Relaxed surfaces of Dy2O3 (R-3c)

Miller indices refer to the conventional cell with roughly a = 5.7 Å, c = 15.2 Å. A slab's termination, or an adsorbate's site, needn't be the most stable one. Unless it was free, the lattice is the bulk crystal's, which may come from another functional.

A (01-12) slab (12 Dy and 18 O atoms), relaxed in r2SCAN:
30
Lattice="5.7801 0 0 0 6.0201 0 0 0 26.1043" pbc="T T F"
O 2.002 0.858 7.79
O 0.888 3.868 7.79
Dy 0.126 1.833 8.058
Dy 2.764 4.843 8.058
O 4.578 0.162 8.833
O 4.092 3.172 8.833
Dy 2.939 1.517 9.749
Dy 5.731 4.527 9.749
O 0.812 2.239 10.102
O 2.078 5.249 10.102
O 3.74 1.154 11.825
O 4.93 4.164 11.825
Dy 5.778 2.009 12.156
Dy 2.892 5.019 12.156
O 1.204 0.353 13.052
O 1.686 3.363 13.052
Dy 2.892 1.707 13.948
Dy 5.778 4.717 13.948
O 4.93 2.562 14.28
O 3.74 5.572 14.28
O 2.078 1.477 16.002
O 0.812 4.487 16.002
Dy 5.731 2.199 16.356
Dy 2.939 5.209 16.356
O 4.578 0.544 17.271
O 4.092 3.554 17.271
Dy 2.764 1.883 18.047
Dy 0.126 4.893 18.047
O 0.888 2.858 18.314
O 2.002 5.868 18.314

A (22-43) slab (32 Dy and 48 O atoms), relaxed in r2SCAN:
80
Lattice="10.0113 0 0 1.6686 10.4294 0 0 0 26.6767" pbc="T T F"
O 8.792 0.305 7.926
O 1.947 1.597 8.032
O 4.888 1.471 8.314
Dy 11.227 8.645 8.386
Dy 4.928 10.298 8.484
Dy 6.674 0.169 8.746
O 6.71 9.143 8.816
Dy 10.026 1.749 9.04
O 1.605 6.557 9.049
Dy 3.361 2.811 9.218
O 3.182 9.055 9.224
O 5.281 6.158 9.491
O 9.44 8.688 9.461
O 8.134 6.006 9.556
O 8.564 3.197 10.042
Dy 6.633 4.486 9.963
Dy 10.078 5.29 10.012
O 1.413 3.454 10.171
Dy 3.446 6.896 10.337
Dy 6.874 7.614 10.321
O 3.167 0.881 10.476
O 9.772 0.56 10.841
O 4.876 3.315 10.762
O 6.872 0.629 10.857
Dy 3.307 9.958 11.45
Dy 9.937 9.224 11.474
O 4.857 8.26 11.571
O 1.874 8.194 11.747
Dy 4.972 1.284 11.822
O 6.657 5.408 11.943
Dy 8.344 1.992 11.984
O 3.113 5.467 12.049
O 10.167 5.403 12.189
O 8.177 8.124 12.194
Dy 1.745 3.603 12.383
Dy 4.908 4.404 12.87
O 3.546 2.552 13.136
O 6.461 2.599 13.052
Dy 8.275 6.122 13.244
O 10.1 2.39 13.298
O 8.254 0.022 13.378
Dy 1.737 6.719 13.432
O 6.465 10.29 13.541
O 3.551 10.242 13.625
Dy 5.103 8.438 13.806
Dy 8.267 9.238 14.294
O 1.835 4.717 14.483
O 9.856 7.438 14.487
O 6.898 7.374 14.627
Dy 10.01 0.42 14.692
O 3.354 7.433 14.734
Dy 3.371 1.128 14.855
O 8.138 4.647 14.93
O 5.154 4.581 15.105
Dy 6.705 2.883 15.227
Dy 10.085 3.618 15.203
O 1.47 1.783 15.82
O 8.582 1.851 15.835
O 5.136 9.526 15.915
O 5.176 1.53 16.201
Dy 6.565 5.946 16.34
Dy 3.138 5.227 16.356
O 8.599 9.388 16.506
O 11.459 9.645 16.635
Dy 9.945 7.551 16.665
Dy 3.378 8.355 16.714
O 1.877 6.835 17.121
O 10.583 4.153 17.216
O 4.731 6.684 17.185
O 6.829 3.786 17.453
Dy 6.65 10.031 17.458
Dy 8.329 0.663 17.636
O 8.407 6.285 17.628
Dy 1.668 2.243 17.931
O 3.302 3.698 17.861
Dy 5.084 2.543 18.193
Dy 8.795 4.196 18.291
O 3.454 0.941 18.362
O 6.396 0.815 18.644
O 9.562 2.106 18.751

A (10-14) slab (32 Dy and 48 O atoms), relaxed in r2SCAN:
80
Lattice="10.1518 0 0 3.57 9.5034 0 0 0 27.361" pbc="T T F"
O 1.896 2.837 8.11
O 12.406 6.15 8.227
O 9.228 6.883 8.518
O 9.143 0.222 8.641
O 3.61 0.901 8.629
O 5.619 4.822 8.556
Dy 1.331 0.862 8.906
Dy 4.16 3 8.925
Dy 11.403 7.893 8.941
Dy 11.265 4.452 9.148
Dy 7.732 5.373 9.086
Dy 4.179 6.335 9.375
Dy 7.787 1.673 9.523
O 8.892 3.628 9.544
Dy 7.942 8.617 9.451
O 5.547 8.179 9.623
O 9.978 9.399 9.846
O 3.09 4.402 10.114
O 5.79 2.562 10.567
O 1.047 1.983 10.72
O 12.608 7.341 10.74
O 7.705 6.67 10.792
O 10.683 4.987 11.449
O 3.904 0.012 11.571
O 8.259 1.263 11.568
O 4.849 5.889 11.569
Dy 9.585 3.068 11.932
Dy 6.038 7.695 11.945
Dy 5.982 0.656 11.973
Dy 2.655 5.381 12.097
Dy 5.783 4.005 12.318
Dy 2.448 1.58 12.376
Dy 9.205 6.396 12.4
Dy 12.698 8.828 12.39
O 3.562 3.478 12.843
O 7.976 4.407 12.783
O 10.397 8.279 12.837
O 4.677 9.224 12.845
O 7.415 7.142 13.647
O 5.905 2.057 13.694
O 10.829 2.501 13.667
O 2.737 6.92 13.714
O 3.02 1.081 14.518
O 5.475 4.838 14.516
O 9.907 5.783 14.524
O 8.758 0.152 14.578
Dy 0.799 0.553 15.043
Dy 4.134 2.978 14.985
Dy 7.606 5.234 14.971
Dy 11.098 7.666 14.961
Dy 7.497 8.681 15.264
Dy 7.149 1.49 15.43
Dy 10.751 3.902 15.388
Dy 4.114 6.367 15.416
O 8.475 3.295 15.793
O 2.678 4.546 15.79
O 5.303 8.172 15.792
O 9.621 9.075 15.912
O 5.535 2.576 16.642
O 7.695 6.721 16.621
O 12.599 7.392 16.569
O 0.792 1.997 16.794
O 3.492 0.156 17.247
O 10.325 4.663 17.515
O 4.605 5.883 17.738
O 7.841 0.931 17.817
Dy 8.947 2.885 17.838
Dy 2.21 5.445 17.91
Dy 5.973 7.727 17.986
Dy 5.469 0.106 18.213
Dy 12.572 8.689 18.275
Dy 2.422 1.558 18.436
Dy 8.901 6.168 18.42
Dy 5.251 3.697 18.455
O 2.972 3.658 18.732
O 7.591 4.336 18.72
O 11.075 7.179 18.843
O 4.533 9.24 18.805
O 7.897 7.912 19.134
O 4.686 1.722 19.251

A (21-37) slab (32 Dy and 48 O atoms), relaxed in r2SCAN:
80
Lattice="10.1518 0 0 1.3665 10.0594 0 0 0 26.7242" pbc="T T F"
O 9.538 6.842 7.994
Dy 4.699 7.325 7.982
O 7.966 3.663 8.092
O 6.775 7.825 8.17
Dy 5.852 3.034 8.435
O 5.451 5.379 8.414
Dy 7.733 5.811 8.462
O 6.539 1.01 8.836
Dy 8.532 8.943 8.887
O 3.77 3.207 9.131
O 0.837 1.006 9.289
Dy 9.339 2.436 9.34
O 2.833 6.645 9.3
O 4.393 8.909 9.278
Dy 10.779 6.113 9.642
Dy 2.331 9.003 9.989
O 10.377 8.338 10.09
O 0.624 3.847 10.218
Dy 2.406 2.18 10.405
Dy 4.163 5.019 10.373
O 8.529 6.016 10.483
O 6.123 3.529 10.568
O 8.382 1.437 10.899
O 7.688 9.085 10.914
Dy 5.514 8.645 11.135
Dy 6.183 1.327 11.186
O 3.915 0.857 11.458
O 5.539 6.4 11.551
Dy 7.324 4.846 11.926
O 3.245 8.769 11.925
O 3.041 3.93 11.979
O 10.975 6.312 12.012
Dy 9.185 7.779 11.985
O 1.134 1.811 12.405
Dy 0.824 4.134 12.598
Dy 9.186 1.226 12.851
O 8.839 3.569 12.99
Dy 2.587 0.417 13.33
O 6.871 1.35 13.329
O 10.47 9.084 13.266
O 7.938 6.602 13.395
Dy 2.07 7.535 13.394
O 5.706 8.927 13.458
O 5.97 4.383 13.734
Dy 5.624 6.726 13.874
Dy 3.833 3.818 14.127
O 3.524 6.141 14.319
Dy 5.624 0.172 14.739
O 3.834 1.64 14.712
O 1.616 4.022 14.745
Dy 7.486 3.106 14.798
O 2.779 9.242 14.799
O 9.27 1.552 15.173
O 10.895 7.095 15.267
Dy 8.627 6.625 15.538
Dy 10.662 9.366 15.59
O 6.428 6.515 15.825
O 8.488 8.927 15.81
O 6.28 1.936 16.241
O 8.686 4.423 16.156
Dy 2.252 5.772 16.319
Dy 0.495 2.933 16.351
O 4.034 4.105 16.506
O 5.798 9.674 16.634
Dy 3.693 9.008 16.736
Dy 4.03 1.839 17.082
O 1.824 1.307 17.424
Dy 5.47 5.516 17.384
O 3.82 6.946 17.435
O 1.631 9.103 17.447
O 0.887 4.745 17.593
Dy 7.644 9.068 17.837
O 8.27 6.942 17.888
Dy 7.076 2.141 18.262
O 9.359 2.573 18.31
Dy 8.957 4.918 18.29
O 8.034 0.127 18.555
O 6.843 4.289 18.632
Dy 10.11 0.627 18.743
O 5.272 1.11 18.73

A (10-10) slab (28 Dy and 42 O atoms), relaxed in r2SCAN:
70
Lattice="5.7801 0 0 0 15.0315 0 0 0 25.7666" pbc="T T F"
O 4.605 4.494 7.673
O 1.175 12.01 7.673
O 1.286 0.89 7.806
O 4.494 8.406 7.806
Dy 5.576 6.46 7.854
Dy 0.204 13.976 7.854
Dy 0.083 2.743 8.063
Dy 5.697 10.258 8.063
O 1.893 6.286 8.28
O 3.887 13.802 8.28
O 4.574 1.729 9.342
O 1.206 9.245 9.342
Dy 2.813 0.399 9.458
Dy 3.066 4.688 9.452
Dy 2.967 7.915 9.458
Dy 2.714 12.204 9.452
O 1.049 3.639 9.73
O 4.656 6.331 9.743
O 4.731 11.155 9.73
O 1.124 13.846 9.743
O 2.146 6.265 11.014
O 3.634 13.78 11.014
Dy 5.707 2.13 11.267
O 4.122 3.849 11.281
Dy 0.136 5.379 11.266
Dy 0.073 9.646 11.267
O 1.658 11.364 11.281
Dy 5.644 12.894 11.266
O 1.98 1.244 11.416
O 3.8 8.76 11.416
O 0.761 3.711 12.69
O 5.019 11.227 12.69
O 4.504 1.253 12.883
Dy 2.818 2.886 12.883
Dy 2.962 7.135 12.884
O 1.276 8.768 12.883
Dy 2.962 10.402 12.883
Dy 2.818 14.651 12.884
O 5.019 6.31 13.077
O 0.761 13.826 13.077
O 1.98 1.261 14.351
O 3.8 8.777 14.351
Dy 5.707 0.375 14.5
Dy 5.644 4.642 14.5
O 1.658 6.173 14.486
Dy 0.073 7.891 14.5
Dy 0.136 12.158 14.5
O 4.122 13.688 14.486
O 3.634 3.757 14.752
O 2.146 11.272 14.752
O 1.124 3.69 16.023
O 4.731 6.382 16.037
O 4.656 11.206 16.023
O 1.049 13.898 16.037
Dy 2.813 2.106 16.309
Dy 2.714 5.333 16.314
Dy 2.967 9.622 16.309
Dy 3.066 12.849 16.314
O 4.574 0.776 16.424
O 1.206 8.292 16.424
O 3.887 3.735 17.487
O 1.893 11.251 17.487
Dy 5.697 7.279 17.704
Dy 0.083 14.794 17.704
Dy 0.204 3.561 17.912
Dy 5.576 11.076 17.912
O 1.286 1.615 17.961
O 4.494 9.131 17.961
O 1.175 5.527 18.094
O 4.605 13.043 18.094

A (21-31) slab (24 Dy and 36 O atoms), relaxed in r2SCAN:
60
Lattice="6.0201 0 0 -2.3043 12.8284 0 0 0 28.0086" pbc="T T F"
O 2.427 3.99 8.382
O 5.286 2.198 8.889
Dy 1.396 5.81 8.977
O -0.727 6.195 9.026
Dy 4.444 4.116 9.13
O -1.408 12.82 9.407
Dy 1.328 2.267 9.594
O 1.351 10.932 9.839
Dy 4.851 0.239 10.098
O 0.753 4.38 10.442
O 2.399 7.125 10.391
Dy -0.669 11.22 10.555
O 3.124 1.581 10.935
Dy 2.368 9.424 11.03
Dy 4.656 6.85 11.125
O 3.908 4.679 11.175
O -1.394 9.126 11.348
O 0.09 1.65 11.506
O 3.214 11.468 11.669
Dy 1.895 5.233 12.118
Dy 4.487 2.842 12.368
O -0.075 11.782 12.605
O 0.209 6.564 12.73
Dy 1.799 1.159 12.774
O 1.451 9.41 12.987
O 2.331 3.391 13.212
O 3.27 6.725 13.187
Dy 2.04 11.665 13.538
Dy -0.764 9.818 13.57
O 3.948 1.021 13.765
O 5.318 3.689 14.244
Dy 1.705 7.72 14.438
Dy 4.921 5.873 14.471
O 0.914 1.319 14.796
O 3.691 10.813 14.822
O -0.51 8.129 15.022
Dy 1.446 3.551 15.235
O 0.732 10.975 15.279
O 1.016 5.756 15.404
Dy 4.778 1.868 15.641
Dy -0.954 12.306 15.891
O 3.747 6.07 16.34
O 3.156 3.061 16.503
O 2.335 8.413 16.661
O 5.358 0.031 16.834
Dy 2.305 10.689 16.883
Dy -1.427 8.115 16.979
O 0.122 3.129 17.074
Dy 1.61 6.318 17.454
O 2.493 0.331 17.566
O -1.458 10.413 17.618
Dy 4.415 4.471 17.911
O -0.41 6.606 18.169
Dy 1.918 2.443 18.415
O 2.349 4.718 18.602
Dy 4.821 0.594 18.879
O 1.668 11.344 18.982
Dy -0.455 11.728 19.032
O 3.979 2.512 19.12
O 0.818 0.72 19.627

A (21-31) slab (24 Dy and 36 O atoms), relaxed in r2SCAN:
60
Lattice="6.0201 0 0 -2.3043 12.8284 0 0 0 26.7601" pbc="T T F"
O 1.037 9.383 7.688
Dy 1.794 11.496 8.212
O 4.065 7.478 8.259
O 3.764 0.682 8.459
Dy -0.866 9.394 8.7
Dy 2.023 7.77 8.91
O 5.296 3.85 9.271
O 3.576 10.92 9.252
Dy -0.887 5.966 9.541
O 0.787 1.378 9.689
O 1.436 5.793 9.861
O 0.51 11.008 9.886
Dy 4.661 1.778 9.998
Dy 1.36 3.423 9.987
O -0.019 8.063 10.125
Dy -1.112 12.382 10.725
O 2.787 8.422 10.811
O 3.122 2.901 11.311
Dy 2.226 10.551 11.34
O 4.285 6.065 11.525
O 2.707 12.768 11.477
O 0.273 3.221 11.853
Dy -1.224 8.386 11.933
Dy 2.056 6.547 12.067
O -1.639 10.52 12.129
O 2.047 0.262 12.703
Dy 4.493 4.122 12.677
Dy 1.799 2.419 13.191
O 0.439 7.613 13.199
O 1.353 10.632 13.334
O 2.363 4.8 13.426
Dy 4.221 0.185 13.569
O 3.277 7.82 13.561
O 3.973 2.342 14.057
Dy -0.777 11.311 14.083
O -0.666 4.913 14.632
Dy 1.66 8.886 14.693
Dy -1.081 7.047 14.827
O 3.443 12.211 14.907
O -0.569 9.367 15.235
O 1.009 2.665 15.283
Dy 1.49 4.882 15.42
O 0.594 12.532 15.449
O 0.929 7.011 15.949
Dy 4.827 3.051 16.035
O 3.734 7.37 16.635
Dy 1.359 0.826 16.762
Dy 2.356 12.01 16.773
O 3.206 4.424 16.874
O 2.28 9.64 16.899
O 5.233 1.226 17.071
Dy -1.417 9.467 17.219
O 0.14 4.512 17.508
O -1.581 11.583 17.489
Dy 1.693 7.663 17.85
Dy 4.582 6.039 18.06
O 2.256 1.923 18.301
Dy 1.921 3.937 18.548
O -0.349 7.955 18.501
O 2.679 6.05 19.072

A (0001) slab (12 Dy and 18 O atoms), relaxed in r2SCAN:
30
Lattice="5.7801 0 0 -2.89 5.0057 0 0 0 29.6139" pbc="T T F"
Dy 0 0 7.932
O 1.957 0.095 8.575
O 4.719 1.647 8.575
O 1.994 3.263 8.575
Dy 0 3.337 9.518
Dy 2.89 1.669 9.997
O 0.893 1.868 11.064
O -1.719 3.298 11.064
O 0.825 4.845 11.064
Dy 0 0 11.947
Dy 0 3.337 12.709
O -0.819 1.463 13.575
O 2.032 3.564 13.575
O -1.213 4.984 13.575
Dy 2.89 1.669 14.396
Dy 0 0 15.218
O 3.709 0.205 16.039
O 1.213 1.691 16.039
O 3.748 3.11 16.039
Dy 0 3.337 16.905
Dy 2.89 1.669 17.667
O -0.825 1.829 18.55
O 1.719 3.376 18.55
O -0.893 4.806 18.55
Dy 0 0 19.617
Dy 0 3.337 20.096
O 3.951 0.021 21.039
O 0.933 1.573 21.039
O 3.786 3.411 21.039
Dy 2.89 1.669 21.682
